Relaxed point defects in V2Mo2C3 (C2/m)

Each is one defect in a periodic cell, named by the atoms that it adds and removes. Nearby atoms may have rearranged, and its site needn't be the most stable one. Unless it was free, the lattice is the bulk crystal's, which may come from another functional.

Cu in place of one V atom (C30CuMo20V19), relaxed in r2SCAN:
70
Lattice="-9.7549 0 -0.0154 -4.0446 7.4287 -5.1137 -4.0446 -7.4287 -5.1137" pbc="T T T"
Cu -14.151 0.001 -9.359
C -15.618 -1.508 -8.996
C -10.738 0.002 -9.01
C -15.618 1.513 -8.996
Mo -12.008 -1.511 -8.369
Mo -12.009 1.515 -8.369
Mo -7.175 0.002 -8.334
Mo -14.726 -4.456 -7.016
Mo -9.863 -2.966 -7.01
Mo -14.762 -1.507 -7.029
Mo -9.858 0.002 -7.024
Mo -14.762 1.51 -7.029
Mo -9.862 2.97 -7.01
Mo -14.726 4.46 -7.015
C -11.156 -4.467 -6.352
C -6.282 -2.97 -6.356
C -11.16 -1.482 -6.361
C -6.281 0.002 -6.36
C -11.16 1.486 -6.361
C -6.282 2.974 -6.356
C -11.156 4.471 -6.352
V -12.433 -5.96 -5.684
V -7.564 -4.432 -5.697
V -12.463 -2.965 -5.696
V -7.58 -1.48 -5.693
V -12.459 0.002 -5.696
V -7.58 1.483 -5.693
V -12.463 2.969 -5.696
V -7.564 4.436 -5.698
V -12.433 5.965 -5.684
C -8.903 -5.916 -5.13
C -4.046 -4.45 -5.117
C -8.917 -2.958 -5.123
C -13.79 -1.48 -5.134
C -8.929 0.002 -5.144
C -13.791 1.484 -5.134
C -8.917 2.963 -5.123
C -4.047 4.454 -5.117
C -8.903 5.92 -5.129
V -10.266 -1.489 -4.558
V -5.378 0.002 -4.563
V -10.266 1.493 -4.558
V -5.384 -5.939 -4.548
V -10.268 -4.445 -4.547
V -5.385 -2.957 -4.549
V -5.385 2.961 -4.549
V -10.269 4.449 -4.547
V -5.384 5.943 -4.549
C -6.671 -4.439 -3.89
C -11.564 -2.97 -3.893
C -6.675 -1.48 -3.889
C -11.556 0.002 -3.9
C -6.675 1.484 -3.889
C -11.564 2.974 -3.893
C -6.671 4.444 -3.89
Mo -7.966 0.002 -3.262
Mo -3.143 -4.44 -3.223
Mo -7.975 -2.962 -3.234
Mo -3.092 -1.483 -3.226
Mo -3.092 1.487 -3.227
Mo -7.975 2.966 -3.234
Mo -3.144 4.444 -3.223
Mo -5.819 -1.47 -1.878
Mo -10.702 0.002 -1.9
Mo -5.819 1.473 -1.878
C -7.13 0.002 -1.273
C -2.236 -1.491 -1.239
C -2.236 1.495 -1.239
V -3.55 0.003 -0.581
C -9.752 0.002 -0.02

Cu in place of one Mo atom (C30CuMo19V20), relaxed in r2SCAN:
70
Lattice="-9.7549 0 -0.0154 -4.0446 7.4287 -5.1137 -4.0446 -7.4287 -5.1137" pbc="T T T"
C -8.093 0.002 -10.213
V -14.321 0.001 -9.65
C -15.599 -1.473 -8.993
C -10.712 0.002 -9.001
C -15.598 1.477 -8.993
Mo -12.013 -1.488 -8.354
Mo -12.013 1.492 -8.354
Cu -7.324 0.003 -8.246
Mo -14.73 -4.454 -7.022
Mo -9.863 -2.978 -7.008
Mo -14.734 -1.47 -7.026
Mo -9.908 0.002 -6.992
Mo -14.734 1.474 -7.026
Mo -9.863 2.982 -7.008
Mo -14.73 4.458 -7.022
C -11.157 -4.461 -6.355
C -6.278 -2.952 -6.358
C -11.16 -1.492 -6.354
C -6.279 0.002 -6.371
C -11.16 1.496 -6.354
C -6.278 2.956 -6.358
C -11.157 4.465 -6.356
V -12.463 -5.965 -5.672
V -7.579 -4.45 -5.681
V -12.469 -2.961 -5.7
V -7.554 -1.469 -5.66
V -12.443 0.002 -5.7
V -7.555 1.473 -5.66
V -12.47 2.965 -5.7
V -7.579 4.454 -5.681
V -12.463 5.969 -5.673
C -8.912 -5.934 -5.123
C -4.041 -4.468 -5.106
C -8.912 -2.962 -5.125
C -13.79 -1.483 -5.123
C -8.921 0.002 -5.128
C -13.79 1.486 -5.123
C -8.912 2.966 -5.125
C -4.041 4.471 -5.106
C -8.912 5.938 -5.124
V -5.374 -5.963 -4.591
V -10.243 -4.442 -4.569
V -5.387 -2.973 -4.551
V -10.247 -1.495 -4.554
V -10.247 1.499 -4.555
V -5.387 2.977 -4.552
V -10.243 4.446 -4.569
V -5.374 5.967 -4.591
V -5.347 0.002 -4.538
C -6.677 -4.449 -3.884
C -11.564 -2.967 -3.894
C -6.671 -1.483 -3.882
C -11.555 0.002 -3.905
C -6.671 1.487 -3.882
C -11.564 2.971 -3.894
C -6.677 4.453 -3.884
Mo -3.055 -4.473 -3.238
Mo -7.98 -2.961 -3.215
Mo -3.099 -1.47 -3.22
Mo -7.987 0.002 -3.225
Mo -3.099 1.474 -3.22
Mo -7.98 2.965 -3.215
Mo -3.054 4.478 -3.239
Mo -5.816 -1.477 -1.897
Mo -10.7 0.002 -1.941
Mo -5.815 1.481 -1.897
C -2.236 -1.489 -1.241
C -7.119 0.002 -1.23
C -2.236 1.492 -1.241
V -3.547 0.002 -0.575

Cu in place of one C atom (C29CuMo20V20), relaxed in r2SCAN:
70
Lattice="-9.7549 0 -0.0154 -4.0446 7.4287 -5.1137 -4.0446 -7.4287 -5.1137" pbc="T T T"
V -14.319 0.002 -9.678
C -15.613 -1.463 -9.001
C -10.72 0.002 -8.99
C -15.613 1.467 -9.001
Mo -7.249 0.002 -8.485
Mo -12.026 -1.495 -8.333
Mo -12.026 1.499 -8.333
Mo -14.546 -1.664 -7.122
Mo -14.546 1.669 -7.122
Mo -14.723 -4.458 -7.026
Mo -9.87 -2.964 -7.022
Mo -9.823 0.002 -7.02
Mo -9.87 2.968 -7.021
Mo -14.723 4.462 -7.026
C -11.155 -4.46 -6.354
C -6.279 -2.959 -6.355
C -11.153 -1.479 -6.355
C -11.153 1.483 -6.356
C -6.279 2.963 -6.355
C -11.155 4.464 -6.354
Cu -6.286 0.002 -6.326
V -12.446 -5.916 -5.721
V -7.589 -4.472 -5.669
V -12.468 -2.977 -5.679
V -12.467 0.002 -5.684
V -12.468 2.981 -5.679
V -7.589 4.476 -5.669
V -12.446 5.92 -5.722
V -7.72 -1.646 -5.65
V -7.72 1.65 -5.65
C -8.917 -5.951 -5.118
C -4.04 -4.454 -5.108
C -8.953 -3.016 -5.088
C -13.803 -1.477 -5.141
C -8.909 0.002 -5.132
C -13.803 1.481 -5.141
C -8.953 3.02 -5.088
C -4.04 4.458 -5.108
C -8.918 5.955 -5.118
V -5.389 -2.941 -4.574
V -10.265 -1.49 -4.557
V -10.265 1.494 -4.557
V -5.389 2.945 -4.574
V -5.384 -5.928 -4.548
V -10.251 -4.461 -4.541
V -10.251 4.465 -4.541
V -5.384 5.932 -4.548
V -5.25 0.002 -4.275
C -6.676 -4.448 -3.881
C -11.572 -2.974 -3.886
C -6.686 -1.495 -3.903
C -11.556 0.002 -3.895
C -6.686 1.499 -3.902
C -11.572 2.978 -3.886
C -6.676 4.452 -3.881
Mo -7.963 0.002 -3.267
Mo -3.105 -4.488 -3.204
Mo -7.978 -2.979 -3.199
Mo -3.104 -1.469 -3.202
Mo -3.104 1.473 -3.202
Mo -7.979 2.983 -3.199
Mo -3.105 4.493 -3.204
Mo -5.795 -1.468 -1.896
Mo -10.689 0.002 -1.913
Mo -5.795 1.472 -1.896
C -7.114 0.002 -1.259
C -2.238 -1.49 -1.233
C -2.238 1.494 -1.233
V -3.531 0.002 -0.56
C -9.759 0.002 -0.082

Zr in place of one V atom (C30Mo20V19Zr), relaxed in r2SCAN:
70
Lattice="-9.7549 0 -0.0154 -4.0446 7.4287 -5.1137 -4.0446 -7.4287 -5.1137" pbc="T T T"
Zr -14.249 0.002 -9.544
C -15.691 -1.565 -8.971
C -10.708 0.002 -9.008
C -15.691 1.568 -8.971
Mo -11.971 -1.507 -8.352
Mo -11.971 1.511 -8.351
Mo -7.206 0.002 -8.319
Mo -14.732 -4.453 -7.019
Mo -9.858 -2.966 -7.007
Mo -14.762 -1.504 -6.989
Mo -9.856 0.002 -7.014
Mo -14.762 1.507 -6.989
Mo -9.858 2.97 -7.007
Mo -14.732 4.457 -7.019
C -11.158 -4.447 -6.352
C -11.16 -1.479 -6.357
C -11.16 1.483 -6.357
C -11.158 4.451 -6.352
C -6.285 -2.971 -6.348
C -6.289 0.002 -6.343
C -6.285 2.975 -6.348
V -12.472 -5.927 -5.7
V -7.559 -4.428 -5.686
V -12.46 -2.965 -5.699
V -7.585 -1.48 -5.681
V -12.456 0.002 -5.692
V -7.585 1.484 -5.681
V -12.46 2.968 -5.699
V -7.559 4.432 -5.686
V -12.472 5.931 -5.7
C -8.852 -5.86 -5.167
C -8.852 5.864 -5.167
C -13.801 -4.444 -5.133
C -8.916 -2.96 -5.118
C -13.795 -1.476 -5.127
C -8.927 0.002 -5.127
C -13.795 1.48 -5.127
C -8.916 2.964 -5.118
C -13.801 4.448 -5.133
V -5.374 -5.94 -4.553
V -10.263 -1.482 -4.558
V -10.263 1.486 -4.558
V -5.374 5.944 -4.554
V -10.263 -4.412 -4.549
V -5.378 -2.968 -4.543
V -5.382 0.002 -4.548
V -5.379 2.972 -4.543
V -10.263 4.416 -4.549
C -6.657 -4.435 -3.89
C -11.565 -2.96 -3.895
C -6.682 -1.482 -3.884
C -11.555 0.002 -3.9
C -6.682 1.486 -3.884
C -11.565 2.964 -3.895
C -6.657 4.439 -3.89
Mo -3.149 -4.416 -3.208
Mo -7.974 -2.966 -3.226
Mo -3.101 -1.479 -3.228
Mo -7.98 0.002 -3.235
Mo -3.101 1.483 -3.228
Mo -7.974 2.97 -3.226
Mo -3.149 4.42 -3.208
Mo -5.807 -1.5 -1.913
Mo -10.68 0.002 -1.91
Mo -5.807 1.504 -1.913
C -7.127 0.002 -1.289
C -2.22 -1.488 -1.242
C -2.22 1.492 -1.242
V -3.489 0.002 -0.597
C -9.753 0.002 -0.022

Zr in place of one Mo atom (C30Mo19V20Zr), relaxed in r2SCAN:
70
Lattice="-9.7549 0 -0.0154 -4.0446 7.4287 -5.1137 -4.0446 -7.4287 -5.1137" pbc="T T T"
V -14.304 0.001 -9.671
C -15.577 -1.501 -9.011
C -10.727 0.002 -9.005
C -15.577 1.505 -9.011
Mo -12.023 -1.49 -8.35
Zr -7.256 0.002 -8.271
Mo -12.023 1.494 -8.35
Mo -14.728 -4.459 -7.023
Mo -9.855 -2.974 -7.009
Mo -14.714 -1.502 -7.011
Mo -9.928 0.002 -6.98
Mo -14.714 1.506 -7.012
Mo -9.855 2.978 -7.009
Mo -14.728 4.463 -7.024
C -11.15 -4.45 -6.353
C -11.168 -1.504 -6.352
C -11.168 1.508 -6.352
C -11.15 4.455 -6.353
C -6.277 -2.971 -6.348
C -6.222 0.002 -6.293
C -6.276 2.975 -6.348
V -12.454 -5.934 -5.706
V -7.583 -4.448 -5.687
V -12.461 -2.967 -5.695
V -12.455 0.002 -5.702
V -12.461 2.971 -5.695
V -7.583 4.452 -5.686
V -12.455 5.938 -5.706
V -7.562 -1.487 -5.643
V -7.562 1.49 -5.644
C -8.918 -5.936 -5.12
C -4.044 -4.458 -5.112
C -8.909 -2.961 -5.122
C -13.793 -1.486 -5.123
C -8.922 0.002 -5.121
C -13.793 1.49 -5.123
C -8.909 2.965 -5.122
C -4.044 4.462 -5.112
C -8.917 5.94 -5.12
V -5.399 -5.94 -4.594
V -10.257 -4.447 -4.552
V -10.251 -1.488 -4.554
V -10.252 1.492 -4.554
V -10.256 4.451 -4.552
V -5.399 5.944 -4.594
V -5.377 -2.979 -4.548
V -5.36 0.002 -4.516
V -5.377 2.983 -4.548
C -6.68 -4.454 -3.886
C -11.556 -2.96 -3.896
C -6.668 -1.487 -3.866
C -11.566 0.002 -3.917
C -6.668 1.491 -3.867
C -11.556 2.964 -3.896
C -6.679 4.457 -3.886
Mo -3.091 -4.433 -3.224
Mo -7.981 -2.969 -3.221
Mo -3.106 -1.473 -3.225
Mo -7.982 0.002 -3.222
Mo -3.106 1.477 -3.225
Mo -7.981 2.973 -3.221
Mo -3.091 4.437 -3.225
Mo -5.813 -1.484 -1.896
Mo -10.703 0.002 -1.937
Mo -5.813 1.488 -1.895
C -2.248 -1.485 -1.25
C -2.248 1.489 -1.25
C -7.111 0.002 -1.243
V -3.545 0.002 -0.577
C -9.77 0.002 -0.091

Zr in place of one C atom (C29Mo20V20Zr), relaxed in r2SCAN:
70
Lattice="-9.7549 0 -0.0154 -4.0446 7.4287 -5.1137 -4.0446 -7.4287 -5.1137" pbc="T T T"
C -8.087 0.002 -10.202
V -14.32 0.002 -9.689
C -15.624 -1.474 -9.019
C -10.721 0.002 -9.023
C -15.624 1.478 -9.019
Mo -12.027 -1.493 -8.368
Mo -12.027 1.497 -8.368
Mo -7.173 0.002 -8.347
Mo -14.531 -1.709 -7.284
Mo -14.531 1.713 -7.284
Mo -9.919 -2.977 -7.069
Mo -9.919 2.981 -7.069
Mo -14.717 -4.448 -7.025
Mo -9.863 0.002 -7.037
Mo -14.717 4.451 -7.025
C -11.227 -4.429 -6.363
C -6.299 -2.955 -6.392
C -11.181 -1.481 -6.38
C -11.181 1.485 -6.38
C -6.299 2.959 -6.392
C -11.227 4.433 -6.363
V -12.483 -5.93 -5.698
V -7.592 -4.475 -5.685
V -12.493 -2.957 -5.698
V -7.798 -1.691 -5.74
V -12.495 0.002 -5.679
Zr -5.872 0.002 -5.696
V -7.798 1.695 -5.74
V -12.493 2.961 -5.698
V -7.592 4.479 -5.685
V -12.482 5.934 -5.698
C -8.91 0.002 -5.187
C -8.925 -5.952 -5.138
C -4.06 -4.438 -5.112
C -8.969 -3.023 -5.128
C -4.091 -1.424 -5.114
C -4.091 1.428 -5.115
C -8.969 3.028 -5.128
C -4.06 4.442 -5.112
C -8.925 5.956 -5.138
V -5.385 -5.926 -4.552
V -10.27 -4.423 -4.573
V -5.409 -2.913 -4.614
V -10.267 -1.486 -4.59
V -10.268 1.49 -4.59
V -5.409 2.916 -4.614
V -10.27 4.428 -4.573
V -5.385 5.93 -4.552
C -6.674 -1.453 -3.957
C -6.674 1.457 -3.957
C -6.692 -4.435 -3.909
C -11.537 -2.985 -3.921
C -11.499 0.002 -3.896
C -11.537 2.989 -3.921
C -6.692 4.439 -3.909
V -4.951 0.002 -3.591
Mo -7.974 0.002 -3.307
Mo -3.111 -4.461 -3.226
Mo -7.988 -2.959 -3.23
Mo -3 -1.496 -3.188
Mo -3 1.5 -3.188
Mo -7.988 2.963 -3.23
Mo -3.112 4.464 -3.226
Mo -10.664 0.002 -1.904
Mo -5.864 -1.501 -1.836
Mo -5.864 1.506 -1.836
C -2.221 -1.489 -1.23
C -7.17 0.002 -1.246
C -2.221 1.493 -1.23
V -3.539 0.002 -0.598

Sn in place of one V atom (C30Mo20SnV19), relaxed in r2SCAN:
70
Lattice="-9.7549 0 -0.0154 -4.0446 7.4287 -5.1137 -4.0446 -7.4287 -5.1137" pbc="T T T"
Sn -14.111 0.002 -9.268
C -15.694 -1.552 -8.989
C -10.709 0.002 -9.022
C -15.695 1.555 -8.988
Mo -11.962 -1.513 -8.363
Mo -11.962 1.517 -8.362
Mo -7.266 0.002 -8.304
Mo -14.729 -4.451 -7.021
Mo -9.866 -2.958 -7.015
Mo -14.773 -1.506 -6.997
Mo -9.843 0.002 -7.026
Mo -14.773 1.509 -6.997
Mo -9.866 2.961 -7.015
Mo -14.728 4.455 -7.021
C -11.161 -4.451 -6.356
C -6.295 -2.974 -6.354
C -11.162 -1.475 -6.361
C -11.162 1.478 -6.361
C -6.295 2.978 -6.354
C -11.161 4.455 -6.356
C -6.3 0.002 -6.345
V -12.453 -5.951 -5.698
V -7.562 -4.423 -5.683
V -12.463 -2.968 -5.702
V -7.592 -1.479 -5.68
V -12.458 0.002 -5.692
V -7.592 1.483 -5.68
V -12.463 2.972 -5.702
V -7.562 4.427 -5.683
V -12.452 5.956 -5.698
C -8.865 -5.868 -5.185
C -8.865 5.872 -5.185
C -13.803 -4.444 -5.14
C -8.916 -2.956 -5.121
C -13.794 -1.475 -5.131
C -8.93 0.002 -5.121
C -13.794 1.479 -5.131
C -8.916 2.96 -5.122
C -13.802 4.448 -5.14
V -5.373 -5.937 -4.559
V -10.273 -4.387 -4.56
V -5.381 -2.961 -4.554
V -10.269 -1.483 -4.563
V -5.386 0.002 -4.556
V -10.269 1.487 -4.563
V -5.381 2.965 -4.554
V -10.273 4.391 -4.56
V -5.373 5.941 -4.56
C -6.649 -4.426 -3.894
C -11.571 -2.964 -3.897
C -6.677 -1.481 -3.885
C -11.554 0.002 -3.905
C -6.677 1.485 -3.885
C -11.571 2.968 -3.897
C -6.649 4.43 -3.894
Mo -3.165 -4.43 -3.212
Mo -7.969 -2.962 -3.224
Mo -3.094 -1.481 -3.237
Mo -7.959 0.002 -3.23
Mo -3.095 1.485 -3.237
Mo -7.969 2.966 -3.225
Mo -3.165 4.434 -3.213
Mo -5.82 -1.488 -1.9
Mo -10.69 0.002 -1.909
Mo -5.821 1.492 -1.9
C -2.222 -1.495 -1.251
C -2.222 1.5 -1.251
C -7.101 0.002 -1.238
V -3.472 0.002 -0.624
C -9.752 0.002 -0.029

Sn in place of one Mo atom (C30Mo19SnV20), relaxed in r2SCAN:
70
Lattice="-9.7549 0 -0.0154 -4.0446 7.4287 -5.1137 -4.0446 -7.4287 -5.1137" pbc="T T T"
V -14.304 0 -9.668
C -15.572 -1.461 -9.007
C -10.734 0.002 -9.012
C -15.572 1.465 -9.006
Mo -12.02 -1.493 -8.351
Mo -12.02 1.497 -8.351
Sn -7.526 0.003 -8.154
Mo -14.732 -4.447 -7.031
Mo -9.869 -2.986 -7.002
Mo -14.667 -1.501 -7.022
Mo -9.949 0.002 -6.972
Mo -14.667 1.506 -7.024
Mo -9.869 2.99 -7.002
Mo -14.731 4.451 -7.031
C -11.152 -4.458 -6.351
C -6.267 -2.953 -6.353
C -6.267 2.957 -6.353
C -11.151 4.462 -6.351
C -11.173 -1.512 -6.348
C -6.172 0.002 -6.302
C -11.172 1.516 -6.348
V -12.444 -5.946 -5.712
V -7.582 -4.447 -5.683
V -12.47 -2.972 -5.687
V -12.452 0.002 -5.698
V -12.47 2.976 -5.687
V -7.582 4.452 -5.682
V -12.444 5.949 -5.714
V -7.549 -1.488 -5.643
V -7.549 1.492 -5.643
C -8.909 -5.929 -5.124
C -13.795 -4.469 -5.128
C -8.908 -2.959 -5.126
C -13.786 -1.489 -5.117
C -8.925 0.002 -5.115
C -13.786 1.493 -5.117
C -8.908 2.963 -5.126
C -13.795 4.473 -5.128
C -8.908 5.933 -5.124
V -5.4 -5.94 -4.615
V -5.376 -2.979 -4.554
V -10.252 -1.493 -4.554
V -10.252 1.498 -4.554
V -5.376 2.983 -4.555
V -5.4 5.943 -4.615
V -10.247 -4.447 -4.548
V -5.348 0.002 -4.506
V -10.247 4.452 -4.548
C -6.678 -4.449 -3.886
C -11.56 -2.977 -3.89
C -6.655 -1.484 -3.869
C -11.565 0.002 -3.921
C -6.655 1.488 -3.869
C -11.56 2.981 -3.89
C -6.677 4.453 -3.886
Mo -3.074 -4.496 -3.226
Mo -7.974 -2.957 -3.222
Mo -3.096 -1.481 -3.229
Mo -7.977 0.002 -3.228
Mo -3.096 1.485 -3.228
Mo -7.973 2.961 -3.222
Mo -3.072 4.501 -3.227
Mo -5.81 -1.484 -1.897
Mo -10.724 0.002 -1.948
Mo -5.81 1.488 -1.896
C -2.254 -1.496 -1.258
C -2.254 1.5 -1.258
C -7.108 0.002 -1.245
V -3.554 0.002 -0.578
C -9.767 0.002 -0.12

Sn in place of one C atom (C29Mo20SnV20), relaxed in r2SCAN:
70
Lattice="-9.7549 0 -0.0154 -4.0446 7.4287 -5.1137 -4.0446 -7.4287 -5.1137" pbc="T T T"
V -14.323 0.002 -9.675
C -15.607 -1.478 -8.995
C -10.696 0.002 -9.006
C -15.608 1.483 -8.995
Mo -7.266 0.003 -8.497
Mo -11.998 -1.494 -8.35
Mo -11.998 1.498 -8.35
Mo -14.44 -1.855 -7.242
Mo -14.44 1.859 -7.243
Mo -14.736 -4.494 -7.026
Mo -9.872 -2.967 -7.036
Mo -9.83 0.002 -7.023
Mo -9.872 2.972 -7.036
Mo -14.735 4.498 -7.025
C -11.175 -4.448 -6.363
C -6.301 -2.982 -6.354
C -11.159 -1.477 -6.363
C -11.159 1.48 -6.363
C -6.301 2.985 -6.354
C -11.175 4.452 -6.363
Sn -6.016 0.002 -6.27
V -12.458 -5.915 -5.711
V -7.597 -4.469 -5.668
V -12.469 -2.983 -5.675
V -12.49 0.002 -5.677
V -12.469 2.986 -5.675
V -7.598 4.473 -5.668
V -12.458 5.919 -5.711
V -7.748 -1.649 -5.635
V -7.748 1.653 -5.635
C -13.819 -1.483 -5.157
C -13.819 1.487 -5.157
C -8.92 -5.954 -5.118
C -4.047 -4.455 -5.109
C -8.967 -3.021 -5.091
C -8.925 0.002 -5.123
C -8.967 3.025 -5.091
C -4.047 4.459 -5.109
C -8.92 5.958 -5.118
V -5.391 -5.925 -4.556
V -10.257 -4.433 -4.574
V -5.388 -2.948 -4.578
V -10.275 -1.489 -4.562
V -10.274 1.493 -4.562
V -5.389 2.952 -4.578
V -10.257 4.436 -4.573
V -5.391 5.929 -4.556
V -5.214 0.002 -4.005
C -6.68 -4.438 -3.883
C -11.565 -2.969 -3.893
C -6.698 -1.486 -3.882
C -11.562 0.002 -3.907
C -6.698 1.49 -3.882
C -11.565 2.972 -3.893
C -6.679 4.442 -3.883
Mo -3.113 -4.467 -3.206
Mo -7.995 -2.974 -3.2
Mo -3.097 -1.47 -3.201
Mo -8.002 0.002 -3.242
Mo -3.096 1.474 -3.201
Mo -7.994 2.979 -3.2
Mo -3.113 4.471 -3.207
Mo -5.81 -1.473 -1.869
Mo -10.693 0.002 -1.926
Mo -5.81 1.477 -1.869
C -2.259 -1.476 -1.234
C -7.126 0.002 -1.236
C -2.259 1.48 -1.234
V -3.533 0.002 -0.557
C -9.772 0.002 -0.095

Pt in place of one V atom (C30Mo20PtV19), relaxed in r2SCAN:
70
Lattice="-9.7549 0 -0.0154 -4.0446 7.4287 -5.1137 -4.0446 -7.4287 -5.1137" pbc="T T T"
Pt -14.132 0.002 -9.308
C -15.646 -1.511 -8.99
C -10.732 0.002 -9.016
C -15.646 1.515 -8.99
Mo -11.989 -1.51 -8.345
Mo -7.218 0.002 -8.321
Mo -11.989 1.514 -8.345
Mo -14.719 -4.455 -7.014
Mo -9.851 -2.978 -7.014
Mo -14.754 -1.507 -6.999
Mo -9.849 0.002 -7.035
Mo -14.754 1.511 -6.999
Mo -9.85 2.981 -7.014
Mo -14.719 4.459 -7.014
C -11.158 -4.465 -6.355
C -11.152 -1.484 -6.36
C -6.284 0.002 -6.354
C -11.152 1.488 -6.36
C -11.158 4.468 -6.355
C -6.277 -2.974 -6.349
C -6.277 2.978 -6.349
V -12.45 -5.956 -5.697
V -7.563 -4.424 -5.714
V -12.458 -2.967 -5.693
V -7.582 -1.478 -5.689
V -12.454 0.002 -5.691
V -7.582 1.482 -5.689
V -12.458 2.971 -5.693
V -7.564 4.428 -5.714
V -12.45 5.959 -5.697
C -8.905 -5.915 -5.131
C -4.047 -4.447 -5.115
C -8.917 -2.961 -5.122
C -13.79 -1.484 -5.129
C -8.928 0.002 -5.146
C -13.791 1.488 -5.129
C -8.917 2.964 -5.122
C -4.047 4.451 -5.115
C -8.905 5.919 -5.131
V -10.265 -4.42 -4.563
V -10.262 -1.487 -4.567
V -5.379 0.002 -4.565
V -10.262 1.491 -4.567
V -10.265 4.424 -4.563
V -5.386 5.943 -4.55
V -5.386 -5.939 -4.55
V -5.385 -2.959 -4.533
V -5.385 2.963 -4.533
C -6.673 -4.443 -3.889
C -11.562 -2.966 -3.892
C -6.677 -1.484 -3.895
C -11.555 0.002 -3.899
C -6.677 1.488 -3.895
C -11.562 2.97 -3.892
C -6.673 4.447 -3.889
Mo -7.965 0.002 -3.273
Mo -3.152 -4.428 -3.224
Mo -7.976 -2.966 -3.231
Mo -3.094 -1.489 -3.226
Mo -3.094 1.493 -3.226
Mo -7.976 2.97 -3.231
Mo -3.152 4.432 -3.224
Mo -5.826 -1.479 -1.912
Mo -10.701 0.002 -1.904
Mo -5.826 1.483 -1.912
C -7.143 0.002 -1.299
C -2.232 -1.492 -1.242
C -2.232 1.496 -1.242
V -3.537 0.002 -0.591
C -9.755 0.002 -0.023

Pt in place of one Mo atom (C30Mo19PtV20), relaxed in r2SCAN:
70
Lattice="-9.7549 0 -0.0154 -4.0446 7.4287 -5.1137 -4.0446 -7.4287 -5.1137" pbc="T T T"
C -8.104 0 -10.218
V -14.304 0 -9.663
C -15.588 -1.479 -9.002
C -10.728 0 -9.002
C -15.588 1.479 -9.002
Mo -12.025 -1.491 -8.349
Mo -12.025 1.491 -8.349
Pt -7.443 0 -8.188
Mo -14.732 -4.45 -7.021
Mo -9.873 -2.981 -7.013
Mo -14.696 -1.488 -7.029
Mo -9.916 0 -6.997
Mo -14.696 1.488 -7.029
Mo -9.873 2.981 -7.013
Mo -14.732 4.45 -7.021
C -11.159 -4.465 -6.361
C -6.274 -2.951 -6.359
C -11.171 -1.489 -6.353
C -6.268 0 -6.378
C -11.171 1.489 -6.353
C -6.274 2.951 -6.359
C -11.159 4.465 -6.361
V -12.449 -5.952 -5.691
V -7.581 -4.454 -5.686
V -12.473 -2.964 -5.699
V -7.57 -1.483 -5.671
V -12.463 0 -5.682
V -7.57 1.483 -5.671
V -12.473 2.964 -5.699
V -7.581 4.454 -5.686
V -12.449 5.952 -5.691
C -8.911 -5.934 -5.13
C -4.042 -4.469 -5.108
C -8.917 -2.964 -5.128
C -4.039 -1.486 -5.1
C -8.924 0 -5.125
C -4.039 1.486 -5.1
C -8.917 2.964 -5.128
C -4.042 4.469 -5.108
C -8.911 5.934 -5.13
V -5.386 -5.949 -4.579
V -10.234 -4.437 -4.575
V -5.391 -2.97 -4.553
V -10.255 -1.494 -4.558
V -10.255 1.494 -4.558
V -5.391 2.97 -4.553
V -10.234 4.437 -4.575
V -5.386 5.949 -4.579
V -5.357 0 -4.54
C -6.687 -4.448 -3.885
C -11.56 -2.973 -3.897
C -6.678 -1.483 -3.891
C -11.559 0 -3.894
C -6.678 1.483 -3.891
C -11.56 2.973 -3.897
C -6.687 4.448 -3.885
Mo -3.066 -4.474 -3.236
Mo -7.983 -2.958 -3.218
Mo -3.093 -1.487 -3.22
Mo -7.992 0 -3.231
Mo -3.093 1.487 -3.22
Mo -7.983 2.958 -3.218
Mo -3.066 4.474 -3.236
Mo -5.816 -1.476 -1.902
Mo -10.705 0 -1.942
Mo -5.816 1.476 -1.902
C -2.236 -1.494 -1.239
C -7.12 0 -1.233
C -2.236 1.494 -1.239
V -3.55 0 -0.574

Pt in place of one C atom (C29Mo20PtV20), relaxed in r2SCAN:
70
Lattice="-9.7549 0 -0.0154 -4.0446 7.4287 -5.1137 -4.0446 -7.4287 -5.1137" pbc="T T T"
V -14.357 0.002 -9.657
C -15.63 -1.458 -8.975
C -10.717 0.002 -8.997
C -15.63 1.462 -8.975
Mo -7.367 0.002 -8.458
Mo -12.008 -1.506 -8.351
Mo -12.008 1.51 -8.351
Mo -14.418 -1.884 -7.19
Mo -14.419 1.887 -7.19
Mo -14.731 -4.506 -7.03
Mo -9.871 -2.969 -7.032
Mo -9.84 0.002 -7.024
Mo -9.871 2.973 -7.031
Mo -14.731 4.51 -7.031
C -11.165 -4.459 -6.359
C -6.302 -2.97 -6.354
C -11.162 -1.483 -6.358
Pt -5.935 0.001 -6.438
C -11.163 1.487 -6.359
C -6.302 2.974 -6.354
C -11.166 4.462 -6.359
V -12.456 -5.916 -5.713
V -7.6 -4.46 -5.661
V -12.455 -3.001 -5.671
V -7.731 -1.611 -5.652
V -12.499 0.002 -5.663
V -7.731 1.615 -5.653
V -12.456 3.004 -5.671
V -7.6 4.464 -5.661
V -12.457 5.92 -5.713
C -8.928 -5.952 -5.116
C -4.044 -4.463 -5.102
C -8.95 -2.996 -5.099
C -4.06 -1.492 -5.126
C -8.911 0.002 -5.141
C -4.061 1.496 -5.125
C -8.95 3 -5.099
C -4.044 4.467 -5.102
C -8.928 5.957 -5.116
V -5.399 -5.924 -4.551
V -10.236 -4.431 -4.565
V -5.389 -2.947 -4.579
V -10.273 -1.489 -4.562
V -10.274 1.493 -4.562
V -5.389 2.951 -4.58
V -10.236 4.435 -4.565
V -5.399 5.928 -4.552
V -5.245 0.003 -4.123
C -6.677 -4.431 -3.881
C -11.563 -2.961 -3.886
C -6.703 -1.494 -3.892
C -11.567 0.002 -3.899
C -6.704 1.498 -3.892
C -11.564 2.965 -3.886
C -6.677 4.435 -3.881
Mo -7.988 0.002 -3.259
Mo -3.098 -4.481 -3.198
Mo -7.997 -2.973 -3.196
Mo -3.115 -1.462 -3.19
Mo -3.114 1.465 -3.19
Mo -7.997 2.978 -3.196
Mo -3.097 4.486 -3.198
Mo -5.798 -1.463 -1.881
Mo -10.688 0.002 -1.922
Mo -5.798 1.467 -1.881
C -2.267 -1.477 -1.228
C -7.126 0.002 -1.237
C -2.267 1.481 -1.228
V -3.546 0.002 -0.559
C -9.769 0.002 -0.097
